Relaxed structures from a DFT study of MoOI3 adsorbed on Mo(321)

They can include metastable forms and reference structures, such as a clean host or a free molecule. Learned potentials proposed many of the starting structures, and made any amorphous part.

A slab (I3Mo67O), relaxed in rev-vdW-DF2 with the first 30 atoms held:
71
Lattice="9.9571 0 0 -1.9914 11.1768 0 0 0 25" pbc="T T F"
Mo 0 0 6
Mo 7.966 1.863 6
Mo 5.974 3.726 6
Mo 3.983 5.588 6
Mo 1.991 7.451 6
Mo 0 9.314 6
Mo 2.987 0.532 6.841
Mo 0.996 2.395 6.841
Mo 8.961 4.258 6.841
Mo 6.97 6.121 6.841
Mo 4.978 7.983 6.841
Mo 2.987 9.846 6.841
Mo 5.974 1.065 7.683
Mo 3.983 2.927 7.683
Mo 1.991 4.79 7.683
Mo 0 6.653 7.683
Mo 7.966 8.516 7.683
Mo 5.974 10.379 7.683
Mo 8.961 1.597 8.525
Mo 6.97 3.46 8.525
Mo 4.978 5.322 8.525
Mo 2.987 7.185 8.525
Mo 0.996 9.048 8.525
Mo -0.996 10.911 8.525
Mo 3.983 0.266 9.366
Mo 1.991 2.129 9.366
Mo 0 3.992 9.366
Mo 7.966 5.854 9.366
Mo 5.974 7.717 9.366
Mo 3.983 9.58 9.366
Mo 6.978 0.795 10.208
Mo 4.991 2.66 10.221
Mo 3.01 4.52 10.222
Mo 1.025 6.386 10.216
Mo -0.969 8.248 10.206
Mo 6.99 10.099 10.2
Mo 0.032 1.319 11.054
Mo 7.999 3.168 11.054
Mo 6.006 5.024 11.05
Mo 4.038 6.894 11.072
Mo 2.041 8.759 11.074
Mo 0.033 10.638 11.072
Mo 2.987 1.856 11.866
Mo 1.047 3.712 11.908
Mo -0.952 5.581 11.884
Mo 7.011 7.422 11.894
Mo 4.994 9.294 11.927
Mo 3 11.171 11.892
Mo 7.969 0.503 12.703
Mo 8.002 9.808 12.745
Mo 5.943 2.341 12.784
Mo 4.002 4.235 12.782
Mo 2.052 6.122 12.765
Mo 0.03 7.963 12.763
Mo 8.959 2.932 13.49
Mo 6.938 4.831 13.494
Mo 4.996 6.656 13.489
Mo 2.977 8.532 13.493
Mo 1.015 10.413 13.474
Mo 0.965 1.041 13.582
Mo 1.976 3.444 14.236
Mo -0.021 5.345 14.201
Mo 3.977 1.593 14.3
Mo 7.948 7.218 14.255
Mo 6.058 9.056 14.282
Mo 3.928 10.879 14.377
Mo 7.89 1.32 15.199
O 5.628 10.487 15.559
I 8.067 4.095 16.084
I 0.561 1.103 16.364
I 5.312 1.221 16.756

A slab (I3Mo67O), relaxed in rev-vdW-DF2 with the first 30 atoms held:
71
Lattice="9.9571 0 0 -1.9914 11.1768 0 0 0 25" pbc="T T F"
Mo 0 0 6
Mo 7.966 1.863 6
Mo 5.974 3.726 6
Mo 3.983 5.588 6
Mo 1.991 7.451 6
Mo 0 9.314 6
Mo 2.987 0.532 6.841
Mo 0.996 2.395 6.841
Mo 8.961 4.258 6.841
Mo 6.97 6.121 6.841
Mo 4.978 7.983 6.841
Mo 2.987 9.846 6.841
Mo 5.974 1.065 7.683
Mo 3.983 2.927 7.683
Mo 1.991 4.79 7.683
Mo 0 6.653 7.683
Mo 7.966 8.516 7.683
Mo 5.974 10.379 7.683
Mo 8.961 1.597 8.525
Mo 6.97 3.46 8.525
Mo 4.978 5.322 8.525
Mo 2.987 7.185 8.525
Mo 0.996 9.048 8.525
Mo -0.996 10.911 8.525
Mo 3.983 0.266 9.366
Mo 1.991 2.129 9.366
Mo 0 3.992 9.366
Mo 7.966 5.854 9.366
Mo 5.974 7.717 9.366
Mo 3.983 9.58 9.366
Mo 6.995 0.806 10.198
Mo 4.99 2.661 10.209
Mo 3.014 4.505 10.2
Mo 0.996 6.384 10.204
Mo -0.975 8.238 10.225
Mo 7.001 10.116 10.221
Mo 0.051 1.301 11.063
Mo 7.999 3.173 11.061
Mo 6.008 5.053 11.078
Mo 4.026 6.896 11.056
Mo 2.038 8.75 11.066
Mo 0.052 10.595 11.099
Mo 3.02 1.842 11.905
Mo 1.001 3.681 11.872
Mo -0.971 5.58 11.902
Mo 6.991 7.46 11.884
Mo 5.047 9.315 11.863
Mo 3.028 11.17 11.899
Mo 6.001 2.384 12.75
Mo 2.012 6.022 12.68
Mo 8.011 0.519 12.756
Mo 4.003 4.223 12.77
Mo 8.013 9.836 12.77
Mo -0.005 7.939 12.883
Mo 1 1.076 13.504
Mo 8.927 2.943 13.481
Mo 6.944 4.812 13.478
Mo 3.015 8.564 13.476
Mo 4.933 6.631 13.564
Mo 1.012 10.454 13.571
Mo 5.902 9.08 14.221
Mo 3.999 10.973 14.227
Mo 3.977 1.56 14.257
Mo 2.028 3.396 14.292
Mo -0.047 5.235 14.296
Mo 7.896 7.137 14.299
O 1.232 8.592 14.559
Mo 1.992 6.686 15.077
I 4.689 7.52 16.29
I -0.589 6.721 16.668
I 2.624 4.411 16.771

A slab (I3Mo67O), relaxed in rev-vdW-DF2 with the first 30 atoms held:
71
Lattice="9.9571 0 0 -1.9914 11.1768 0 0 0 25" pbc="T T F"
Mo 0 0 6
Mo 7.966 1.863 6
Mo 5.974 3.726 6
Mo 3.983 5.588 6
Mo 1.991 7.451 6
Mo 0 9.314 6
Mo 2.987 0.532 6.841
Mo 0.996 2.395 6.841
Mo 8.961 4.258 6.841
Mo 6.97 6.121 6.841
Mo 4.978 7.983 6.841
Mo 2.987 9.846 6.841
Mo 5.974 1.065 7.683
Mo 3.983 2.927 7.683
Mo 1.991 4.79 7.683
Mo 0 6.653 7.683
Mo 7.966 8.516 7.683
Mo 5.974 10.379 7.683
Mo 8.961 1.597 8.525
Mo 6.97 3.46 8.525
Mo 4.978 5.322 8.525
Mo 2.987 7.185 8.525
Mo 0.996 9.048 8.525
Mo -0.996 10.911 8.525
Mo 3.983 0.266 9.366
Mo 1.991 2.129 9.366
Mo 0 3.992 9.366
Mo 7.966 5.854 9.366
Mo 5.974 7.717 9.366
Mo 3.983 9.58 9.366
Mo 6.978 0.799 10.199
Mo 5.007 2.654 10.229
Mo 3.008 4.516 10.224
Mo 1.019 6.378 10.212
Mo -0.976 8.251 10.206
Mo 6.998 10.106 10.209
Mo 2.017 8.744 11.037
Mo 0.055 1.336 11.077
Mo 7.999 3.154 11.059
Mo 6.012 5.026 11.079
Mo 4.025 6.889 11.076
Mo 0.053 10.643 11.071
Mo 3.041 1.878 11.911
Mo 1.042 3.718 11.918
Mo -0.971 5.585 11.884
Mo 6.998 7.443 11.909
Mo 4.991 9.276 11.884
Mo 3.004 11.152 11.89
Mo 8.003 0.466 12.672
Mo 0.023 7.976 12.74
Mo 8.029 9.823 12.719
Mo 4.028 4.252 12.79
Mo 2.007 6.11 12.768
Mo 6.011 2.395 12.858
Mo 6.99 4.859 13.473
Mo 4.984 6.648 13.504
Mo 2.981 8.461 13.513
Mo 1.029 10.416 13.453
Mo 0.971 1.05 13.572
Mo 8.963 2.982 13.557
Mo 7.961 7.17 14.243
Mo 3.893 1.654 14.299
Mo 1.974 3.399 14.268
Mo -0.049 5.451 14.266
Mo 5.988 9.051 14.282
Mo 3.921 10.881 14.253
Mo 7.9 1.239 15.03
O 5.874 1.653 15.045
I 7.912 10.706 15.895
I 3.85 8.847 16.245
I -0.022 3.608 16.389

A slab (I3Mo67O), relaxed in rev-vdW-DF2 with the first 30 atoms held:
71
Lattice="9.9571 0 0 -1.9914 11.1768 0 0 0 25" pbc="T T F"
Mo 0 0 6
Mo 7.966 1.863 6
Mo 5.974 3.726 6
Mo 3.983 5.588 6
Mo 1.991 7.451 6
Mo 0 9.314 6
Mo 2.987 0.532 6.841
Mo 0.996 2.395 6.841
Mo 8.961 4.258 6.841
Mo 6.97 6.121 6.841
Mo 4.978 7.983 6.841
Mo 2.987 9.846 6.841
Mo 5.974 1.065 7.683
Mo 3.983 2.927 7.683
Mo 1.991 4.79 7.683
Mo 0 6.653 7.683
Mo 7.966 8.516 7.683
Mo 5.974 10.379 7.683
Mo 8.961 1.597 8.525
Mo 6.97 3.46 8.525
Mo 4.978 5.322 8.525
Mo 2.987 7.185 8.525
Mo 0.996 9.048 8.525
Mo -0.996 10.911 8.525
Mo 3.983 0.266 9.366
Mo 1.991 2.129 9.366
Mo 0 3.992 9.366
Mo 7.966 5.854 9.366
Mo 5.974 7.717 9.366
Mo 3.983 9.58 9.366
Mo 6.991 0.799 10.211
Mo 4.993 2.662 10.213
Mo 3.011 4.525 10.219
Mo 1.012 6.381 10.189
Mo -0.975 8.252 10.227
Mo 6.995 10.115 10.213
Mo 0.046 1.302 11.065
Mo 8.008 3.179 11.058
Mo 6.005 5.042 11.082
Mo 4.021 6.893 11.06
Mo 2.041 8.748 11.058
Mo 0.059 10.622 11.072
Mo 3.026 1.855 11.925
Mo 1.014 3.711 11.888
Mo -0.993 5.589 11.861
Mo 7.022 7.456 11.896
Mo 5.016 9.297 11.911
Mo 3.024 11.146 11.92
Mo 6.029 2.359 12.744
Mo 1.982 6.103 12.748
Mo 0.041 7.972 12.718
Mo 7.99 0.508 12.761
Mo 4.063 4.238 12.829
Mo 7.973 9.838 12.779
Mo 0.971 1.036 13.49
Mo 8.931 2.953 13.472
Mo 7.008 4.779 13.466
Mo 5.008 6.685 13.55
Mo 1.003 10.409 13.496
Mo 2.995 8.498 13.551
Mo 8.018 7.135 14.224
Mo 3.963 10.928 14.242
Mo 4.019 1.666 14.251
Mo 1.813 3.374 14.265
Mo 0.011 5.374 14.329
Mo 5.971 9.121 14.274
O 3.745 3.763 14.906
Mo 2.899 5.718 15.05
I 2.128 8.161 16.182
I 6.043 7.055 16.287
I 0.956 4.353 16.815

A slab (I3Mo67O), relaxed in rev-vdW-DF2 with the first 30 atoms held:
71
Lattice="9.9571 0 0 -1.9914 11.1768 0 0 0 25" pbc="T T F"
Mo 0 0 6
Mo 7.966 1.863 6
Mo 5.974 3.726 6
Mo 3.983 5.588 6
Mo 1.991 7.451 6
Mo 0 9.314 6
Mo 2.987 0.532 6.841
Mo 0.996 2.395 6.841
Mo 8.961 4.258 6.841
Mo 6.97 6.121 6.841
Mo 4.978 7.983 6.841
Mo 2.987 9.846 6.841
Mo 5.974 1.065 7.683
Mo 3.983 2.927 7.683
Mo 1.991 4.79 7.683
Mo 0 6.653 7.683
Mo 7.966 8.516 7.683
Mo 5.974 10.379 7.683
Mo 8.961 1.597 8.525
Mo 6.97 3.46 8.525
Mo 4.978 5.322 8.525
Mo 2.987 7.185 8.525
Mo 0.996 9.048 8.525
Mo -0.996 10.911 8.525
Mo 3.983 0.266 9.366
Mo 1.991 2.129 9.366
Mo 0 3.992 9.366
Mo 7.966 5.854 9.366
Mo 5.974 7.717 9.366
Mo 3.983 9.58 9.366
Mo 6.985 0.799 10.213
Mo 5.002 2.662 10.219
Mo 3.003 4.518 10.189
Mo 1.016 6.389 10.228
Mo -0.971 8.252 10.213
Mo 6.991 10.113 10.211
Mo 0.042 1.316 11.058
Mo 7.997 3.179 11.082
Mo 6.012 5.03 11.059
Mo 4.032 6.885 11.059
Mo 2.051 8.759 11.072
Mo 0.046 10.616 11.065
Mo 3.005 1.848 11.887
Mo 0.999 3.726 11.861
Mo -0.945 5.593 11.896
Mo 7.007 7.434 11.911
Mo 5.016 9.284 11.92
Mo 3.026 11.168 11.925
Mo 8.021 0.497 12.745
Mo 3.973 4.24 12.748
Mo 2.032 6.11 12.718
Mo 6.054 2.375 12.829
Mo 0.008 7.975 12.78
Mo 7.99 9.822 12.761
Mo 0.966 1.09 13.472
Mo 8.999 2.916 13.466
Mo 6.999 4.823 13.549
Mo 2.994 8.545 13.497
Mo 0.971 10.351 13.49
Mo 4.986 6.635 13.551
Mo 0.05 5.274 14.223
Mo 5.954 9.065 14.242
Mo 3.805 1.512 14.266
Mo 2.003 3.51 14.328
Mo 7.962 7.258 14.275
Mo 4.019 10.98 14.251
O 5.738 1.901 14.906
Mo 4.891 3.856 15.05
I 4.123 6.301 16.184
I 8.031 5.185 16.285
I 2.948 2.491 16.815

A slab (I3Mo67O), relaxed in rev-vdW-DF2 with the first 30 atoms held:
71
Lattice="9.9571 0 0 -1.9914 11.1768 0 0 0 25" pbc="T T F"
Mo 0 0 6
Mo 7.966 1.863 6
Mo 5.974 3.726 6
Mo 3.983 5.588 6
Mo 1.991 7.451 6
Mo 0 9.314 6
Mo 2.987 0.532 6.841
Mo 0.996 2.395 6.841
Mo 8.961 4.258 6.841
Mo 6.97 6.121 6.841
Mo 4.978 7.983 6.841
Mo 2.987 9.846 6.841
Mo 5.974 1.065 7.683
Mo 3.983 2.927 7.683
Mo 1.991 4.79 7.683
Mo 0 6.653 7.683
Mo 7.966 8.516 7.683
Mo 5.974 10.379 7.683
Mo 8.961 1.597 8.525
Mo 6.97 3.46 8.525
Mo 4.978 5.322 8.525
Mo 2.987 7.185 8.525
Mo 0.996 9.048 8.525
Mo -0.996 10.911 8.525
Mo 3.983 0.266 9.366
Mo 1.991 2.129 9.366
Mo 0 3.992 9.366
Mo 7.966 5.854 9.366
Mo 5.974 7.717 9.366
Mo 3.983 9.58 9.366
Mo 6.99 0.798 10.218
Mo 4.995 2.659 10.194
Mo 3.01 4.527 10.22
Mo 1.008 6.388 10.209
Mo -0.979 8.255 10.216
Mo 6.983 10.115 10.212
Mo 4.02 6.894 11.049
Mo 0.046 1.31 11.091
Mo 8.015 3.168 11.07
Mo 6.021 5.032 11.065
Mo 2.028 8.761 11.07
Mo 0.028 10.634 11.084
Mo 3.035 1.846 11.886
Mo 1.052 3.715 11.889
Mo -0.971 5.604 11.915
Mo 6.969 7.437 11.858
Mo 4.998 9.3 11.911
Mo 2.989 11.171 11.855
Mo 3.992 4.235 12.738
Mo 7.997 0.444 12.789
Mo 6.005 2.392 12.761
Mo 2.005 6.121 12.764
Mo -0.007 7.959 12.763
Mo 7.971 9.749 12.759
Mo 8.994 3.065 13.523
Mo 6.955 4.816 13.535
Mo 4.976 6.681 13.459
Mo 2.951 8.518 13.465
Mo 0.957 10.425 13.478
Mo 0.927 1.039 13.567
Mo 2.013 3.45 14.214
Mo 4.008 1.576 14.305
Mo 0.052 5.293 14.293
Mo 7.925 7.175 14.33
Mo 5.993 8.955 14.307
Mo 3.916 10.887 14.275
O 8.956 1.293 14.551
Mo 7.039 2.038 15.008
I 4.95 3.075 16.509
I -0.872 6.395 16.711
I 5.261 10.346 16.662
